Relaxed structures: Fm-3m Rh(100) on F-43m InP(110)

10 cells of Rh(100) on 3 of InP(110), with [01-3] along [001]; the film is strained by +4.1% and −1.9% in the plane and −0.7% along its normal. The learned potential PET-MAD placed the film on the substrate, for up to three pairs of terminations. DFT then relaxed up to 6 Å on each side of the interface, with the rest of the substrate held and the rest of the film rigid, and the same atoms of each slab alone.

The interface (In33P33Rh70), relaxed in r2SCAN+rVV10:
136
Lattice="0 5.886 0 -12.4861 0 0 0 0 48" pbc="T T F"
P -10.407 4.235 7.05
P -6.245 4.235 7.05
P -2.083 4.235 7.05
In -8.327 5.468 7.711
In -4.165 5.468 7.711
In -0.003 5.468 7.711
In -10.403 2.93 9.27
In -6.24 2.93 9.27
In -2.079 2.93 9.27
P -12.484 1.466 9.37
P -8.322 1.466 9.37
P -4.16 1.466 9.37
P -10.404 4.383 11.404
P -6.242 4.383 11.404
P -2.08 4.383 11.404
In -12.484 5.865 11.464
In -8.322 5.865 11.464
In -4.16 5.865 11.464
P -8.324 1.472 13.51
P -4.162 1.472 13.51
P 0 1.472 13.51
In -10.405 2.943 13.51
In -6.243 2.943 13.51
In -2.081 2.943 13.51
In -8.324 0 15.591
In -4.162 0 15.591
In 0 0 15.591
P -10.405 4.415 15.591
P -6.243 4.415 15.591
P -2.081 4.415 15.591
P -8.324 1.472 17.672
P -4.162 1.472 17.672
P 0 1.472 17.672
In -10.405 2.943 17.672
In -6.243 2.943 17.672
In -2.081 2.943 17.672
In -8.324 0 19.753
In -4.162 0 19.753
In 0 0 19.753
P -10.405 4.415 19.753
P -6.243 4.415 19.753
P -2.081 4.415 19.753
P -8.324 1.472 21.834
P -4.162 1.472 21.834
P 0 1.472 21.834
In -10.405 2.943 21.834
In -6.243 2.943 21.834
In -2.081 2.943 21.834
In -8.334 5.814 23.79
In -0.199 5.754 23.821
P -10.448 4.433 23.938
P -6.207 4.486 23.855
In -3.985 5.814 23.861
P -2.107 4.156 24.115
P -8.252 1.367 25.837
P -0.11 1.495 25.828
P -4.142 1.619 25.84
In -10.391 2.787 25.866
In -6.255 3.064 25.918
In -2.095 2.312 27.346
In -11.784 0.26 27.82
In -8.662 5.713 27.824
In -5.111 0.656 27.904
P -6.282 3.913 28.443
P -10.178 2.916 28.496
P -2.474 5.234 28.501
Rh -8.229 3.516 29.621
Rh -1.91 3.428 29.745
Rh -4.415 4.616 29.687
Rh -10.719 4.725 29.732
Rh -3.195 1.149 29.809
Rh -11.961 2.299 29.823
Rh -6.908 5.839 29.782
Rh -9.479 1.182 29.876
Rh -5.709 2.306 29.896
Rh -0.765 5.849 29.921
Rh -5.056 0.51 31.698
Rh -11.322 0.569 31.727
Rh -7.594 1.733 31.673
Rh -1.344 1.723 31.735
Rh -10.094 2.941 31.713
Rh -3.831 2.898 31.706
Rh -6.351 4.085 31.723
Rh -0.088 4.078 31.692
Rh -8.822 5.25 31.68
Rh -2.618 5.238 31.708
Rh -5.712 2.304 33.536
Rh -6.961 5.854 33.546
Rh -9.441 1.136 33.551
Rh -3.221 1.134 33.568
Rh -11.971 2.334 33.574
Rh -8.218 3.493 33.566
Rh -1.969 3.493 33.559
Rh -10.704 4.684 33.561
Rh -4.461 4.652 33.587
Rh -0.704 5.833 33.569
Rh -11.331 0.549 35.439
Rh -5.088 0.549 35.439
Rh -7.585 1.726 35.439
Rh -1.342 1.726 35.439
Rh -10.082 2.903 35.439
Rh -3.839 2.903 35.439
Rh -6.336 4.08 35.439
Rh -0.093 4.08 35.439
Rh -8.833 5.258 35.439
Rh -2.59 5.258 35.439
Rh -9.456 1.138 37.319
Rh -3.213 1.138 37.319
Rh -11.953 2.315 37.319
Rh -5.71 2.315 37.319
Rh -8.207 3.492 37.319
Rh -1.964 3.492 37.319
Rh -10.704 4.67 37.319
Rh -4.462 4.67 37.319
Rh -6.959 5.847 37.319
Rh -0.716 5.847 37.319
Rh -11.33 0.548 39.198
Rh -5.087 0.548 39.198
Rh -7.584 1.725 39.198
Rh -1.341 1.725 39.198
Rh -10.081 2.902 39.198
Rh -3.838 2.902 39.198
Rh -6.335 4.08 39.198
Rh -0.092 4.08 39.198
Rh -8.832 5.257 39.198
Rh -2.589 5.257 39.198
Rh -9.454 1.137 40.983
Rh -3.211 1.137 40.983
Rh -11.951 2.314 40.983
Rh -5.708 2.314 40.983
Rh -8.205 3.491 40.983
Rh -1.962 3.491 40.983
Rh -10.702 4.668 40.983
Rh -4.459 4.668 40.983
Rh -6.957 5.845 40.983
Rh -0.714 5.845 40.983

The strained slab of Fm-3m Rh(100) alone (Rh70), relaxed in r2SCAN+rVV10:
70
Lattice="0 5.886 0 -12.4861 0 0 0 0 25.6" pbc="T T F"
Rh -9.466 1.124 7.244
Rh -3.223 1.124 7.244
Rh -11.964 2.301 7.244
Rh -5.721 2.301 7.244
Rh -8.218 3.479 7.244
Rh -1.975 3.479 7.244
Rh -10.715 4.656 7.244
Rh -4.472 4.656 7.244
Rh -6.969 5.833 7.244
Rh -0.726 5.833 7.244
Rh -11.34 0.535 9.039
Rh -5.096 0.535 9.039
Rh -7.594 1.713 9.039
Rh -1.351 1.713 9.039
Rh -10.091 2.89 9.039
Rh -3.848 2.89 9.039
Rh -6.345 4.067 9.039
Rh -0.102 4.067 9.039
Rh -8.842 5.244 9.039
Rh -2.599 5.244 9.039
Rh -9.467 1.124 10.915
Rh -3.224 1.124 10.915
Rh -11.964 2.301 10.915
Rh -5.721 2.301 10.915
Rh -8.218 3.479 10.915
Rh -1.975 3.479 10.915
Rh -10.715 4.656 10.915
Rh -4.472 4.656 10.915
Rh -6.97 5.833 10.915
Rh -0.727 5.833 10.915
Rh -11.34 0.536 12.799
Rh -5.097 0.536 12.799
Rh -7.594 1.713 12.799
Rh -1.351 1.713 12.799
Rh -10.091 2.89 12.799
Rh -3.848 2.89 12.799
Rh -6.346 4.067 12.799
Rh -0.103 4.067 12.799
Rh -8.843 5.245 12.799
Rh -2.6 5.245 12.799
Rh -9.466 1.125 14.68
Rh -3.222 1.125 14.68
Rh -11.963 2.302 14.68
Rh -5.72 2.302 14.68
Rh -8.217 3.479 14.68
Rh -1.974 3.479 14.68
Rh -10.714 4.657 14.68
Rh -4.471 4.657 14.68
Rh -6.968 5.834 14.68
Rh -0.725 5.834 14.68
Rh -11.339 0.535 16.559
Rh -5.096 0.535 16.559
Rh -7.593 1.712 16.559
Rh -1.35 1.712 16.559
Rh -10.091 2.889 16.559
Rh -3.848 2.889 16.559
Rh -6.345 4.067 16.559
Rh -0.102 4.067 16.559
Rh -8.842 5.244 16.559
Rh -2.599 5.244 16.559
Rh -9.463 1.124 18.343
Rh -3.22 1.124 18.343
Rh -11.961 2.301 18.343
Rh -5.718 2.301 18.343
Rh -8.215 3.478 18.343
Rh -1.972 3.478 18.343
Rh -10.712 4.655 18.343
Rh -4.469 4.655 18.343
Rh -6.966 5.832 18.343
Rh -0.723 5.832 18.343
